Relaxed crystal structures

Hf36Ge12N12Cl (Pm), no spin, relaxed in r2SCAN:
{"group": "Pm", "cell": {"a": 8.568, "b": 10.399, "c": 11.094, "beta": 90.19}, "sites": [["Cl", "1a", -0.0004, 0, 0.0004], ["N", "1a", 0.2505, 0, 0.4597], ["Hf", "1a", 0.2692, 0, 0.064], ["Hf", "2c", 0.2514, 0.3371, 0.0533], ["Hf", "1a", 0.7304, 0, 0.9358], ["Hf", "2c", 0.7479, 0.3362, 0.9427], ["Hf", "1a", 0.0484, 0, 0.3667], ["Hf", "2c", 0.0534, 0.3331, 0.3691], ["Hf", "1a", 0.4518, 0, 0.3655], ["Hf", "2c", 0.4452, 0.3327, 0.3695], ["Hf", "1a", 0.9385, 0, 0.634], ["Hf", "2c", 0.947, 0.3338, 0.6313], ["Hf", "1a", 0.5608, 0, 0.6343], ["Hf", "2c", 0.5538, 0.3337, 0.6309], ["Ge", "1a", 0.2469, 0, 0.7499], ["Ge", "2c", 0.2534, 0.3396, 0.7458], ["Ge", "1a", 0.752, 0, 0.2512], ["Ge", "2c", 0.7457, 0.338, 0.258], ["N", "2c", -0.0015, 0.3361, -0.0002], ["N", "1a", 0.4997, 0, -0.0004], ["N", "2c", 0.5005, 0.3344, -0.0004], ["Hf", "1b", 0.2504, 0.5, 0.5536], ["Hf", "2c", 0.25, 0.1675, 0.5593], ["Hf", "1b", 0.7498, 0.5, 0.4475], ["Hf", "2c", 0.75, 0.1694, 0.4425], ["Hf", "1b", 0.0519, 0.5, 0.8689], ["Hf", "2c", 0.0566, 0.1823, 0.8601], ["Hf", "1b", 0.4504, 0.5, 0.869], ["Hf", "2c", 0.4443, 0.1688, 0.867], ["Hf", "1b", 0.9452, 0.5, 0.1311], ["Hf", "2c", 0.9421, 0.1833, 0.1387], ["Hf", "1b", 0.5514, 0.5, 0.1305], ["Hf", "2c", 0.5559, 0.1695, 0.1311], ["Ge", "1b", 0.2499, 0.5, 0.2465], ["Ge", "2c", 0.2496, 0.1742, 0.2393], ["Ge", "1b", 0.7499, 0.5, 0.7523], ["Ge", "2c", 0.7504, 0.1697, 0.7545], ["N", "1b", 0.0002, 0.5, 0.5003], ["N", "2c", -0.0023, 0.1658, 0.5018], ["N", "1b", 0.5001, 0.5, 0.5003], ["N", "2c", 0.5028, 0.1652, 0.5019]]}

Hf3GeN (Pm), no spin, relaxed in r2SCAN:
{"group": "Pm", "cell": {"a": 8.519, "b": 10.386, "c": 11.043, "beta": 90.05}, "sites": [["N", "1a", 0.25, 0, 0.457], ["Hf", "1a", 0.2438, 0, 0.0432], ["Hf", "2c", 0.2524, 0.3349, 0.0453], ["Hf", "1a", 0.7602, 0, 0.9385], ["Hf", "2c", 0.7514, 0.334, 0.9358], ["Hf", "1a", 0.0524, 0, 0.3544], ["Hf", "2c", 0.0556, 0.3316, 0.3608], ["Hf", "1a", 0.4514, 0, 0.3586], ["Hf", "2c", 0.4468, 0.3323, 0.3616], ["Hf", "1a", 0.942, 0, 0.6267], ["Hf", "2c", 0.9495, 0.3337, 0.6242], ["Hf", "1a", 0.5643, 0, 0.6259], ["Hf", "2c", 0.5564, 0.3337, 0.6231], ["Ge", "1a", 0.2459, 0, 0.7505], ["Ge", "2c", 0.2543, 0.3375, 0.7417], ["Ge", "1a", 0.7552, 0, 0.2369], ["Ge", "2c", 0.7486, 0.3343, 0.2467], ["N", "2c", 0.0009, 0.3389, -0.0077], ["N", "1a", 0.5023, 0, -0.0087], ["N", "2c", 0.5027, 0.3335, -0.0081], ["Hf", "1b", 0.2517, 0.5, 0.5477], ["Hf", "2c", 0.252, 0.1677, 0.5541], ["Hf", "1b", 0.7523, 0.5, 0.4361], ["Hf", "2c", 0.7526, 0.1672, 0.4339], ["Hf", "1b", 0.0527, 0.5, 0.8618], ["Hf", "2c", 0.0532, 0.1784, 0.8586], ["Hf", "1b", 0.4537, 0.5, 0.8619], ["Hf", "2c", 0.4542, 0.166, 0.8599], ["Hf", "1b", 0.9482, 0.5, 0.1232], ["Hf", "2c", 0.95, 0.177, 0.1245], ["Hf", "1b", 0.5532, 0.5, 0.1229], ["Hf", "2c", 0.5507, 0.1662, 0.1216], ["Ge", "1b", 0.2512, 0.5, 0.2375], ["Ge", "2c", 0.2534, 0.1713, 0.2303], ["Ge", "1b", 0.7526, 0.5, 0.7458], ["Ge", "2c", 0.7519, 0.1678, 0.7474], ["N", "1b", 0.0019, 0.5, 0.4919], ["N", "2c", -0.0002, 0.1664, 0.4945], ["N", "1b", 0.5022, 0.5, 0.4922], ["N", "2c", 0.5041, 0.1662, 0.494]]}

Hf36AgGe12N12 (Pm), no spin, relaxed in r2SCAN:
{"group": "Pm", "cell": {"a": 8.572, "b": 10.533, "c": 11.072, "beta": 90.44}, "sites": [["Ag", "1a", -0.0166, 0, 0.045], ["N", "1a", 0.2469, 0, 0.4684], ["Hf", "1a", 0.28, 0, 0.0577], ["Hf", "2c", 0.2544, 0.3371, 0.052], ["Hf", "1a", 0.7329, 0, 0.9186], ["Hf", "2c", 0.7485, 0.3366, 0.9381], ["Hf", "1a", 0.0569, 0, 0.3568], ["Hf", "2c", 0.055, 0.3331, 0.3716], ["Hf", "1a", 0.4448, 0, 0.3625], ["Hf", "2c", 0.4432, 0.3321, 0.3714], ["Hf", "1a", 0.9435, 0, 0.631], ["Hf", "2c", 0.9506, 0.3338, 0.6319], ["Hf", "1a", 0.5604, 0, 0.6304], ["Hf", "2c", 0.5516, 0.3347, 0.6311], ["Ge", "1a", 0.2423, 0, 0.7583], ["Ge", "2c", 0.253, 0.3388, 0.7475], ["Ge", "1a", 0.7587, 0, 0.2481], ["Ge", "2c", 0.736, 0.3419, 0.2666], ["N", "2c", 0.0009, 0.3423, -0.0017], ["N", "1a", 0.5098, 0, -0.0046], ["N", "2c", 0.503, 0.3352, -0.0017], ["Hf", "1b", 0.25, 0.5, 0.5555], ["Hf", "2c", 0.2509, 0.1685, 0.5622], ["Hf", "1b", 0.7486, 0.5, 0.4537], ["Hf", "2c", 0.7497, 0.1662, 0.4427], ["Hf", "1b", 0.0536, 0.5, 0.8694], ["Hf", "2c", 0.0543, 0.1829, 0.8639], ["Hf", "1b", 0.4529, 0.5, 0.8671], ["Hf", "2c", 0.4501, 0.1706, 0.8644], ["Hf", "1b", 0.9406, 0.5, 0.1314], ["Hf", "2c", 0.9382, 0.2105, 0.1449], ["Hf", "1b", 0.5511, 0.5, 0.1287], ["Hf", "2c", 0.5581, 0.1698, 0.1297], ["Ge", "1b", 0.25, 0.5, 0.2458], ["Ge", "2c", 0.2526, 0.1748, 0.2375], ["Ge", "1b", 0.7518, 0.5, 0.7485], ["Ge", "2c", 0.752, 0.1719, 0.7461], ["N", "1b", -0.0009, 0.5, 0.5017], ["N", "2c", -0.0006, 0.1681, 0.5013], ["N", "1b", 0.498, 0.5, 0.5006], ["N", "2c", 0.5014, 0.1663, 0.5011]]}
